Relaxed crystal structures

Ni16CrSi7O32 (Cm), relaxed in r2SCAN+U:
{"group": "Cm", "cell": {"a": 9.508, "b": 11.842, "c": 10.139, "beta": 89.97}, "sites": [["Cr", "2a", 0.465, 0, 0.4037], ["Si", "2a", 0.9644, 0, 0.406], ["Si", "2a", 0.2868, 0, 0.9065], ["Si", "2a", 0.7869, 0, 0.9053], ["Si", "4b", 0.0363, 0.251, 0.5944], ["Si", "4b", 0.2133, 0.2503, 0.0937], ["Ni", "4b", 0.0001, 0.1251, -0.0012], ["Ni", "4b", 0.5, 0.1249, 0.0001], ["Ni", "4b", 0.2487, 0.1253, 0.5001], ["Ni", "4b", 0.7525, 0.1254, 0.5005], ["Ni", "2a", 0.2441, 0, 0.2266], ["Ni", "2a", 0.749, 0, 0.2264], ["Ni", "2a", 0.0049, 0, 0.7269], ["Ni", "2a", 0.5029, 0, 0.7281], ["Ni", "4b", 0.2532, 0.2501, 0.7734], ["Ni", "4b", 0.4966, 0.2515, 0.2721], ["O", "2a", 0.3586, 0, 0.0559], ["O", "2a", 0.8593, 0, 0.0543], ["O", "2a", 0.3817, 0, 0.5633], ["O", "2a", 0.8938, 0, 0.5556], ["O", "4b", 0.1413, 0.2506, 0.9447], ["O", "4b", 0.1074, 0.2515, 0.445], ["O", "2a", 0.1344, 0, 0.4064], ["O", "2a", 0.6488, 0, 0.4059], ["O", "2a", 0.1166, 0, 0.9064], ["O", "2a", 0.6166, 0, 0.907], ["O", "4b", 0.3661, 0.2495, 0.5942], ["O", "4b", 0.3835, 0.2505, 0.0923], ["O", "4b", 0.1365, 0.1401, 0.1614], ["O", "4b", 0.6372, 0.1399, 0.1632], ["O", "4b", 0.3766, 0.1176, 0.3332], ["O", "4b", 0.8895, 0.11, 0.3367], ["O", "4b", 0.3628, 0.1101, 0.838], ["O", "4b", 0.8629, 0.1099, 0.8363], ["O", "4b", 0.1124, 0.1411, 0.6633], ["O", "4b", 0.6124, 0.1389, 0.6624]]}

Ni16CoSi7O32 (Cm), relaxed in r2SCAN+U:
{"group": "Cm", "cell": {"a": 9.5, "b": 11.835, "c": 10.135, "beta": 90}, "sites": [["Co", "2a", 0.4627, 0, 0.4048], ["Si", "2a", 0.9649, 0, 0.4057], ["Si", "2a", 0.2867, 0, 0.9069], ["Si", "2a", 0.7867, 0, 0.9056], ["Si", "4b", 0.0368, 0.2512, 0.5939], ["Si", "4b", 0.2132, 0.2503, 0.0937], ["Ni", "4b", 0, 0.1251, -0.001], ["Ni", "4b", 0.5, 0.1249, 0.0005], ["Ni", "4b", 0.2494, 0.1252, 0.4998], ["Ni", "4b", 0.7525, 0.125, 0.4996], ["Ni", "2a", 0.2451, 0, 0.227], ["Ni", "2a", 0.7484, 0, 0.2272], ["Ni", "2a", 0.0049, 0, 0.7264], ["Ni", "2a", 0.5022, 0, 0.7284], ["Ni", "4b", 0.254, 0.2502, 0.7731], ["Ni", "4b", 0.4962, 0.2513, 0.2719], ["O", "2a", 0.3586, 0, 0.0563], ["O", "2a", 0.8586, 0, 0.0549], ["O", "2a", 0.3792, 0, 0.5678], ["O", "2a", 0.8939, 0, 0.5552], ["O", "4b", 0.1412, 0.2507, 0.9444], ["O", "4b", 0.1081, 0.2513, 0.4445], ["O", "2a", 0.1349, 0, 0.4063], ["O", "2a", 0.6482, 0, 0.4067], ["O", "2a", 0.1164, 0, 0.9064], ["O", "2a", 0.6164, 0, 0.9069], ["O", "4b", 0.3663, 0.2498, 0.5936], ["O", "4b", 0.3836, 0.2506, 0.0922], ["O", "4b", 0.1364, 0.14, 0.1614], ["O", "4b", 0.6373, 0.1399, 0.1634], ["O", "4b", 0.3754, 0.1206, 0.3321], ["O", "4b", 0.8894, 0.1099, 0.3364], ["O", "4b", 0.3628, 0.1102, 0.8386], ["O", "4b", 0.8629, 0.1099, 0.8367], ["O", "4b", 0.1128, 0.1413, 0.6632], ["O", "4b", 0.6127, 0.1386, 0.6623]]}

Ni15VSi8O32 (Cm), relaxed in r2SCAN+U:
{"group": "Cm", "cell": {"a": 9.478, "b": 11.863, "c": 10.165, "beta": 89.99}, "sites": [["V", "2a", 0.2467, 0, 0.2285], ["Si", "2a", 0.4644, 0, 0.4082], ["Si", "2a", 0.9624, 0, 0.4077], ["Si", "2a", 0.2866, 0, 0.9034], ["Si", "2a", 0.7868, 0, 0.9059], ["Si", "4b", 0.0368, 0.2499, 0.5945], ["Si", "4b", 0.2125, 0.2518, 0.0933], ["Ni", "4b", -0.0002, 0.1257, -0.0006], ["Ni", "4b", 0.4993, 0.1248, -0.0014], ["Ni", "4b", 0.2504, 0.1252, 0.5023], ["Ni", "4b", 0.7499, 0.1253, 0.5003], ["Ni", "2a", 0.747, 0, 0.2266], ["Ni", "2a", 0.0031, 0, 0.727], ["Ni", "2a", 0.5045, 0, 0.7268], ["Ni", "4b", 0.2533, 0.2504, 0.7732], ["Ni", "4b", 0.4965, 0.2499, 0.2736], ["O", "2a", 0.3594, 0, 0.0517], ["O", "2a", 0.8589, 0, 0.0548], ["O", "2a", 0.3918, 0, 0.5566], ["O", "2a", 0.8899, 0, 0.5562], ["O", "4b", 0.1412, 0.2507, 0.9444], ["O", "4b", 0.1088, 0.2495, 0.4457], ["O", "2a", 0.133, 0, 0.4115], ["O", "2a", 0.6348, 0, 0.4074], ["O", "2a", 0.1159, 0, 0.9062], ["O", "2a", 0.6161, 0, 0.9059], ["O", "4b", 0.3661, 0.2503, 0.5939], ["O", "4b", 0.3832, 0.2497, 0.0934], ["O", "4b", 0.1352, 0.1426, 0.162], ["O", "4b", 0.6367, 0.1386, 0.1622], ["O", "4b", 0.3883, 0.1102, 0.3398], ["O", "4b", 0.8875, 0.1098, 0.3378], ["O", "4b", 0.3627, 0.11, 0.8353], ["O", "4b", 0.8628, 0.1098, 0.8369], ["O", "4b", 0.1125, 0.1402, 0.6639], ["O", "4b", 0.6129, 0.1401, 0.6629]]}

Ni16AlSi7O32 (Cm), relaxed in r2SCAN+U:
{"group": "Cm", "cell": {"a": 9.496, "b": 11.826, "c": 10.102, "beta": 89.8}, "sites": [["Al", "2a", 0.4678, 0, 0.4044], ["Si", "2a", 0.9652, 0, 0.4056], ["Si", "2a", 0.2867, 0, 0.9073], ["Si", "2a", 0.7866, 0, 0.9049], ["Si", "4b", 0.0386, 0.2502, 0.5938], ["Si", "4b", 0.2123, 0.2498, 0.0948], ["Ni", "4b", -0.0005, 0.1249, 0.0002], ["Ni", "4b", 0.5001, 0.1249, 0.0002], ["Ni", "4b", 0.2515, 0.1252, 0.4992], ["Ni", "4b", 0.753, 0.1241, 0.4996], ["Ni", "2a", 0.2468, 0, 0.2296], ["Ni", "2a", 0.7476, 0, 0.2286], ["Ni", "2a", 0.0062, 0, 0.7266], ["Ni", "2a", 0.4988, 0, 0.7253], ["Ni", "4b", 0.255, 0.2505, 0.7736], ["Ni", "4b", 0.4938, 0.2497, 0.2738], ["O", "2a", 0.359, 0, 0.0566], ["O", "2a", 0.8576, 0, 0.0547], ["O", "2a", 0.3758, 0, 0.5609], ["O", "2a", 0.8955, 0, 0.5563], ["O", "4b", 0.1412, 0.2504, 0.9446], ["O", "4b", 0.1122, 0.2488, 0.4442], ["O", "2a", 0.1349, 0, 0.4071], ["O", "2a", 0.6477, 0, 0.4081], ["O", "2a", 0.1164, 0, 0.9066], ["O", "2a", 0.6162, 0, 0.9052], ["O", "4b", 0.3685, 0.2508, 0.5939], ["O", "4b", 0.3827, 0.2503, 0.0929], ["O", "4b", 0.1359, 0.1392, 0.1623], ["O", "4b", 0.6356, 0.1402, 0.1642], ["O", "4b", 0.3763, 0.1171, 0.3384], ["O", "4b", 0.8904, 0.1102, 0.3366], ["O", "4b", 0.3629, 0.1101, 0.8379], ["O", "4b", 0.864, 0.1099, 0.8358], ["O", "4b", 0.1172, 0.1402, 0.6615], ["O", "4b", 0.6118, 0.1389, 0.6622]]}

Ni16CoSi7O32 (P1), relaxed in r2SCAN+U:
{"group": "P1", "cell": {"a": 7.579, "b": 7.576, "c": 10.103, "alpha": 89.91, "beta": 89.94, "gamma": 102.45}, "sites": [["Co", "1a", 0.1257, 0.3771, 0.5002], ["Si", "1a", 0.9642, 0.9701, 0.4077], ["Si", "1a", 0.2864, 0.2867, 0.9075], ["Si", "1a", 0.786, 0.7863, 0.9044], ["Si", "1a", 0.789, 0.29, 0.5924], ["Si", "1a", 0.2906, 0.7837, 0.5921], ["Si", "1a", 0.9629, 0.4623, 0.0946], ["Si", "1a", 0.4621, 0.9622, 0.0959], ["Ni", "1a", 0.4695, 0.4721, 0.3974], ["Ni", "1a", 0.8742, 0.1243, -0.0005], ["Ni", "1a", 0.1246, 0.8744, 0.0002], ["Ni", "1a", 0.3753, 0.625, 0.0006], ["Ni", "1a", 0.6247, 0.3749, -0.0002], ["Ni", "1a", 0.3763, 0.128, 0.5005], ["Ni", "1a", 0.6287, 0.8794, 0.5], ["Ni", "1a", 0.8799, 0.6317, 0.4996], ["Ni", "1a", 0.2477, 0.2475, 0.2302], ["Ni", "1a", 0.7484, 0.7492, 0.2279], ["Ni", "1a", 0.0082, 0.0049, 0.7271], ["Ni", "1a", 0.4963, 0.4988, 0.7241], ["Ni", "1a", 0.0042, 0.5049, 0.7741], ["Ni", "1a", 0.5033, 0.0023, 0.7736], ["Ni", "1a", 0.2425, 0.7442, 0.2745], ["Ni", "1a", 0.7449, 0.2459, 0.2718], ["O", "1a", 0.3591, 0.3587, 0.0569], ["O", "1a", 0.8575, 0.8576, 0.0542], ["O", "1a", 0.3606, 0.3776, 0.5634], ["O", "1a", 0.8962, 0.8972, 0.5576], ["O", "1a", 0.8906, 0.3919, 0.9444], ["O", "1a", 0.3915, 0.8903, 0.9458], ["O", "1a", 0.8714, 0.3633, 0.4442], ["O", "1a", 0.3601, 0.8581, 0.4436], ["O", "1a", 0.1317, 0.1451, 0.4121], ["O", "1a", 0.6571, 0.6567, 0.4087], ["O", "1a", 0.1161, 0.1162, 0.9065], ["O", "1a", 0.6158, 0.6158, 0.9049], ["O", "1a", 0.1201, 0.6089, 0.59], ["O", "1a", 0.6201, 0.1195, 0.594], ["O", "1a", 0.1328, 0.6332, 0.0935], ["O", "1a", 0.6333, 0.132, 0.0922], ["O", "1a", 0.9967, 0.2745, 0.1613], ["O", "1a", 0.2749, 0.9964, 0.1631], ["O", "1a", 0.4954, 0.7749, 0.1652], ["O", "1a", 0.7767, 0.4969, 0.164], ["O", "1a", 0.2382, 0.4888, 0.344], ["O", "1a", 0.494, 0.2518, 0.3347], ["O", "1a", 0.7799, 0.0043, 0.3378], ["O", "1a", 0.0033, 0.7877, 0.3376], ["O", "1a", 0.2513, 0.4734, 0.839], ["O", "1a", 0.4717, 0.2522, 0.8373], ["O", "1a", 0.7543, 0.974, 0.8352], ["O", "1a", 0.9731, 0.7529, 0.8355], ["O", "1a", 0.9821, 0.2591, 0.6567], ["O", "1a", 0.2534, 0.9664, 0.664], ["O", "1a", 0.4755, 0.7503, 0.6623], ["O", "1a", 0.7512, 0.4735, 0.661]]}
